Relaxed structures: ZnGeO3

In ZnGeO3, one O atom in 24 (4-fold site) was replaced by P or S. All runs used one cell of 40 atoms, in which the atoms and the lattice relaxed.

ZnGeO3 (Pnma), relaxed in HSE06:
{"group": "Pnma", "cell": {"a": 5.071, "b": 7.306, "c": 4.99}, "sites": [["Ge", "4a", 0, 0, 0], ["O", "4c", 0.0569, 0.75, 0.1127], ["O", "8d", 0.1915, 0.56, 0.6856], ["Zn", "4c", 0.0384, 0.25, 0.4955]]}

ZnGeO3 (Pnma), relaxed in HISS:
{"group": "Pnma", "cell": {"a": 5.037, "b": 7.262, "c": 4.959}, "sites": [["Ge", "4a", 0, 0, 0], ["O", "4c", 0.0564, 0.75, 0.1116], ["O", "8d", 0.1913, 0.5593, 0.6854], ["Zn", "4c", 0.0365, 0.25, 0.4965]]}

P substituting for O (4-fold site) in ZnGeO3 (Pnma), 1 in 24, spin-polarized, relaxed in HSE06:
40
Lattice="-5.0987 0 -4.9974 5.1619 0 -5.0608 0 -7.4919 0" pbc="T T T"
O 0.341 -1.873 -9.467
O -0.991 -7.011 -8.544
O -0.991 -4.227 -8.544
Zn 0.023 -5.619 -7.54
Ge -2.534 -3.698 -7.502
Zn -0.151 -1.873 -7.527
Ge -2.534 -0.048 -7.502
O -2.745 -5.619 -6.969
P 2.366 -5.619 -6.707
O 1.031 -3.203 -6.566
O 1.031 -0.543 -6.566
O 3.689 -3.168 -6.057
O 3.689 -0.578 -6.057
O -1.523 -3.273 -5.995
O -1.523 -0.473 -5.995
O -0.238 -5.619 -5.592
Zn -2.798 -1.873 -5.151
Zn 2.427 -1.873 -5.099
Zn -2.375 -5.619 -4.975
Ge 0.036 -3.691 -5.027
Ge 0.036 -0.055 -5.027
Zn 2.833 -5.619 -4.559
O 0.289 -1.873 -4.414
O -3.547 -7.077 -4.118
O -3.547 -4.161 -4.118
O 1.547 -7.083 -4.001
O 1.547 -4.155 -4.001
O -0.97 -7.069 -3.525
O -0.97 -4.169 -3.525
O -2.294 -1.873 -3.167
O 2.887 -1.873 -3.123
Zn 0.201 -5.619 -2.625
Ge -2.542 -3.619 -2.579
Ge -2.542 -0.127 -2.579
Zn -0.161 -1.873 -2.446
O 1.047 -3.239 -1.556
O 1.047 -0.507 -1.556
O -0.163 -5.619 -0.654
Ge 0.005 -3.739 -0.044
Ge 0.005 -0.007 -0.044

P substituting for O (4-fold site) in ZnGeO3 (Pnma), 1 in 24, spin-polarized, relaxed in PBEsol:
40
Lattice="-5.0852 0 -5.0137 5.1625 0 -5.0918 0 -7.517 0" pbc="T T T"
O 0.392 -1.879 -9.503
O -0.968 -7.016 -8.56
O -0.968 -4.26 -8.56
Zn 0.075 -5.638 -7.57
Zn -0.144 -1.879 -7.573
Ge -2.522 -3.717 -7.533
Ge -2.522 -0.042 -7.533
O -2.797 -5.638 -6.989
P 2.338 -5.638 -6.745
O 1.016 -3.212 -6.628
O 1.016 -0.546 -6.628
O 3.666 -3.17 -6.056
O 3.666 -0.588 -6.056
O -1.538 -3.281 -5.992
O -1.538 -0.478 -5.992
O -0.289 -5.638 -5.622
Zn -2.784 -1.879 -5.165
Ge 0.047 -3.709 -5.057
Zn 2.418 -1.879 -5.105
Ge 0.047 -0.049 -5.057
Zn -2.358 -5.638 -5.006
Zn 2.859 -5.638 -4.61
O 0.341 -1.879 -4.443
O -3.525 -7.078 -4.145
O 1.581 -7.103 -4.056
O -3.525 -4.197 -4.145
O 1.581 -4.172 -4.056
O -0.933 -7.089 -3.521
O -0.933 -4.187 -3.521
O -2.238 -1.879 -3.186
O 2.923 -1.879 -3.138
Zn 0.199 -5.638 -2.619
Ge -2.521 -3.638 -2.583
Ge -2.521 -0.121 -2.583
Zn -0.153 -1.879 -2.487
O 1.024 -3.242 -1.584
O 1.024 -0.517 -1.584
O -0.218 -5.638 -0.658
Ge 0.002 -3.745 -0.04
Ge 0.002 -0.013 -0.04

P substituting for O (4-fold site) in ZnGeO3 (Pnma), 1 in 24, spin-polarized, relaxed in r2SCAN:
40
Lattice="-5.0936 0 -4.9982 5.1627 0 -5.0677 0 -7.4999 0" pbc="T T T"
O 0.359 -1.875 -9.47
O -0.98 -7.01 -8.541
O -0.98 -4.24 -8.541
Zn 0.05 -5.625 -7.544
Ge -2.529 -3.704 -7.507
Zn -0.152 -1.875 -7.536
Ge -2.529 -0.046 -7.507
O -2.762 -5.625 -6.969
P 2.354 -5.625 -6.715
O 1.026 -3.201 -6.581
O 1.026 -0.549 -6.581
O 3.683 -3.166 -6.052
O 3.683 -0.584 -6.052
O -1.527 -3.273 -5.988
O -1.527 -0.477 -5.988
O -0.26 -5.625 -5.598
Zn -2.793 -1.875 -5.149
Zn 2.421 -1.875 -5.101
Zn -2.366 -5.625 -4.981
Ge 0.039 -3.695 -5.03
Ge 0.039 -0.055 -5.03
Zn 2.842 -5.625 -4.581
O 0.303 -1.875 -4.415
O -3.536 -7.079 -4.126
O -3.536 -4.171 -4.126
O 1.559 -7.089 -4.019
O 1.559 -4.161 -4.019
O -0.957 -7.075 -3.517
O -0.957 -4.175 -3.517
O -2.278 -1.875 -3.17
O 2.899 -1.875 -3.13
Zn 0.205 -5.625 -2.621
Ge -2.536 -3.626 -2.576
Ge -2.536 -0.124 -2.576
Zn -0.163 -1.875 -2.454
O 1.039 -3.24 -1.566
O 1.039 -0.51 -1.566
O -0.174 -5.625 -0.655
Ge 0.005 -3.741 -0.043
Ge 0.005 -0.009 -0.043

P substituting for O (4-fold site) in ZnGeO3 (Pnma), 1 in 24, spin-polarized, relaxed in HISS:
40
Lattice="-5.0667 0 -4.9651 5.1316 0 -5.0301 0 -7.4433 0" pbc="T T T"
O 0.338 -1.861 -9.413
O -0.983 -6.968 -8.493
O -0.983 -4.197 -8.493
Zn -0.006 -5.582 -7.478
Ge -2.517 -3.671 -7.456
Zn -0.135 -1.861 -7.487
Ge -2.517 -0.051 -7.456
O -2.717 -5.582 -6.935
P 2.356 -5.582 -6.669
O 1.023 -3.189 -6.527
O 1.023 -0.533 -6.527
O -1.512 -3.258 -5.958
O 3.669 -3.152 -6.018
O 3.669 -0.57 -6.018
O -1.512 -0.464 -5.958
O -0.238 -5.582 -5.546
Zn -2.769 -1.861 -5.112
Zn 2.429 -1.861 -5.064
Zn -2.38 -5.582 -4.955
Ge 0.035 -3.666 -4.994
Ge 0.035 -0.055 -4.994
Zn 2.802 -5.582 -4.532
O 0.282 -1.861 -4.392
O -3.518 -7.04 -4.095
O -3.518 -4.124 -4.095
O 1.539 -7.047 -3.978
O 1.539 -4.118 -3.978
O -0.957 -7.035 -3.494
O -0.957 -4.13 -3.494
O -2.289 -1.861 -3.14
O 2.869 -1.861 -3.1
Zn 0.187 -5.582 -2.606
Ge -2.527 -3.595 -2.562
Ge -2.527 -0.126 -2.562
Zn -0.15 -1.861 -2.436
O 1.043 -3.222 -1.547
O 1.043 -0.5 -1.547
O -0.145 -5.582 -0.647
Ge 0.007 -3.716 -0.045
Ge 0.007 -0.006 -0.045

S substituting for O (4-fold site) in ZnGeO3 (Pnma), 1 in 24, relaxed in HSE06:
40
Lattice="-5.0639 0 -4.9817 5.1269 0 -5.0451 0 -7.5079 0" pbc="T T T"
O 0.343 -1.877 -9.437
O -0.963 -7.03 -8.493
O -0.963 -4.232 -8.493
Zn -0.162 -1.877 -7.48
Zn -0.014 -5.631 -7.449
O -2.79 -5.631 -6.978
S 2.179 -5.631 -6.82
O 1.044 -3.21 -6.565
O 1.044 -0.544 -6.565
O -1.499 -3.277 -5.986
O 3.638 -3.208 -6.007
O -1.499 -0.477 -5.986
O 3.638 -0.546 -6.007
O -0.374 -5.631 -5.488
Zn -2.751 -1.877 -5.128
Zn 2.382 -1.877 -5.085
Zn -2.402 -5.631 -4.987
Ge 0.03 -3.719 -5.001
Ge 0.03 -0.034 -5.001
Zn 2.877 -5.631 -4.684
O 0.3 -1.877 -4.428
O -3.457 -7.143 -4.129
O 1.585 -7.094 -4.067
O 1.585 -4.168 -4.067
O -3.457 -4.119 -4.129
O -0.92 -7.125 -3.429
O -0.92 -4.136 -3.429
O -2.238 -1.877 -3.144
O 2.861 -1.877 -3.113
Zn 0.158 -5.631 -2.546
Ge 2.544 -3.716 -2.525
Ge -2.505 -3.608 -2.548
Zn -0.136 -1.877 -2.471
Ge -2.505 -0.146 -2.548
Ge 2.544 -0.038 -2.525
O 1.033 -3.255 -1.566
O 1.033 -0.499 -1.566
O -0.198 -5.631 -0.573
Ge 0.019 -3.73 -0.02
Ge 0.019 -0.024 -0.02

S substituting for O (4-fold site) in ZnGeO3 (Pnma), 1 in 24, relaxed in PBEsol:
40
Lattice="-5.066 0 -4.9988 5.1313 0 -5.0646 0 -7.535 0" pbc="T T T"
O 0.37 -1.884 -9.456
O -0.956 -7.039 -8.512
O -0.956 -4.263 -8.512
Zn -0.005 -5.651 -7.475
Zn -0.168 -1.884 -7.506
O -2.828 -5.651 -6.988
S 2.161 -5.651 -6.84
O 1.036 -3.212 -6.605
O 1.036 -0.556 -6.605
O -1.508 -3.272 -5.995
O 3.629 -3.209 -6.015
O 3.629 -0.558 -6.015
O -1.508 -0.495 -5.995
O -0.402 -5.651 -5.521
Zn -2.756 -1.884 -5.144
Zn 2.38 -1.884 -5.1
Zn -2.405 -5.651 -5.006
Ge -5.047 -3.742 -5.016
Ge 0.032 -3.736 -5.02
Ge -5.047 -0.025 -5.016
Ge 0.032 -0.032 -5.02
Zn 2.889 -5.651 -4.719
O 0.332 -1.884 -4.435
O -3.445 -7.156 -4.156
O -3.445 -4.147 -4.156
O 1.601 -7.105 -4.098
O 1.601 -4.197 -4.098
O -0.906 -7.136 -3.427
O -0.906 -4.166 -3.427
O -2.205 -1.884 -3.169
O 2.887 -1.884 -3.136
Ge -2.504 -3.624 -2.555
Ge -2.504 -0.144 -2.555
Zn 0.16 -5.651 -2.547
Ge 2.544 -3.732 -2.534
Zn -0.139 -1.884 -2.488
Ge 2.544 -0.036 -2.534
O 1.023 -3.251 -1.58
O 1.023 -0.516 -1.58
O -0.227 -5.651 -0.582

S substituting for O (4-fold site) in ZnGeO3 (Pnma), 1 in 24, relaxed in r2SCAN:
40
Lattice="-5.0647 0 -4.9838 5.1286 0 -5.0481 0 -7.516 0" pbc="T T T"
O 0.352 -1.879 -9.436
O -0.959 -7.031 -8.492
O -0.959 -4.243 -8.492
Zn -0.004 -5.637 -7.453
Zn -0.166 -1.879 -7.484
O -2.801 -5.637 -6.973
S 2.176 -5.637 -6.82
O 1.04 -3.206 -6.574
O 1.04 -0.552 -6.574
O -1.503 -3.273 -5.983
O 3.635 -3.207 -6.005
O 3.635 -0.551 -6.005
O -1.503 -0.485 -5.983
O -0.384 -5.637 -5.497
Zn -2.752 -1.879 -5.128
Zn 2.38 -1.879 -5.088
Zn -2.4 -5.637 -4.988
Ge 0.03 -3.723 -5.003
Ge 0.03 -0.035 -5.003
Zn 2.883 -5.637 -4.693
O 0.308 -1.879 -4.424
O -3.453 -7.146 -4.136
O 1.589 -7.095 -4.075
O 1.589 -4.179 -4.075
O -3.453 -4.128 -4.136
O -0.917 -7.127 -3.426
O -0.917 -4.147 -3.426
O -2.229 -1.879 -3.15
O 2.869 -1.879 -3.122
Zn 0.164 -5.637 -2.549
Ge 2.544 -3.721 -2.526
Ge -2.505 -3.613 -2.548
Zn -0.14 -1.879 -2.472
Ge -2.505 -0.145 -2.548
Ge 2.544 -0.037 -2.526
O 1.029 -3.254 -1.572
O 1.029 -0.504 -1.572
O -0.205 -5.637 -0.578
Ge 0.02 -3.734 -0.02
Ge 0.02 -0.024 -0.02

S substituting for O (4-fold site) in ZnGeO3 (Pnma), 1 in 24, relaxed in HISS:
40
Lattice="-5.0297 0 -4.949 5.0937 0 -5.0134 0 -7.4587 0" pbc="T T T"
O 0.34 -1.865 -9.383
O -0.955 -6.987 -8.439
O -0.955 -4.201 -8.439
Zn -0.015 -5.594 -7.402
Zn -0.149 -1.865 -7.44
O -2.765 -5.594 -6.939
S 2.167 -5.594 -6.78
O 1.034 -3.195 -6.525
O 1.034 -0.535 -6.525
O 3.613 -3.192 -5.967
O 3.613 -0.537 -5.967
O -1.492 -3.263 -5.944
O -1.492 -0.466 -5.944
O -0.368 -5.594 -5.45
Zn -2.721 -1.865 -5.089
Zn -2.393 -5.594 -4.96
Ge 0.03 -3.696 -4.97
Zn 2.378 -1.865 -5.045
Ge 0.03 -0.034 -4.97
Zn 2.845 -5.594 -4.654
O 0.295 -1.865 -4.405
O -3.434 -7.098 -4.102
O -3.434 -4.09 -4.102
O 1.575 -7.055 -4.041
O 1.575 -4.133 -4.041
O -0.912 -7.083 -3.406
O -0.912 -4.105 -3.406
O -2.227 -1.865 -3.117
O 2.841 -1.865 -3.086
Zn 0.148 -5.594 -2.527
Ge 2.528 -3.692 -2.508
Ge -2.487 -3.585 -2.53
Zn -0.122 -1.865 -2.461
Ge -2.487 -0.144 -2.53
Ge 2.528 -0.037 -2.508
O 1.025 -3.24 -1.558
O 1.025 -0.489 -1.558
O -0.191 -5.594 -0.567
Ge 0.019 -3.707 -0.02
Ge 0.019 -0.022 -0.02
